Relaxed crystal structures

NaInF4 (P3), relaxed in r2SCAN:
{"group": "P3", "cell": {"a": 5.889, "c": 6.663}, "sites": [["In", "1b", "1/3", "2/3", 0.256], ["In", "1b", "1/3", "2/3", 0.7489], ["In", "1c", "2/3", "1/3", -0.0012], ["Na", "1c", "2/3", "1/3", 0.4985], ["Na", "1a", 0, 0, 0.1072], ["Na", "1a", 0, 0, 0.6142], ["F", "3d", 0.3916, 0.3144, 0.2312], ["F", "3d", 0.3876, 0.3103, 0.7702], ["F", "3d", 0.5989, 0.6928, 0.0005], ["F", "3d", 0.5998, 0.705, 0.5016]]}
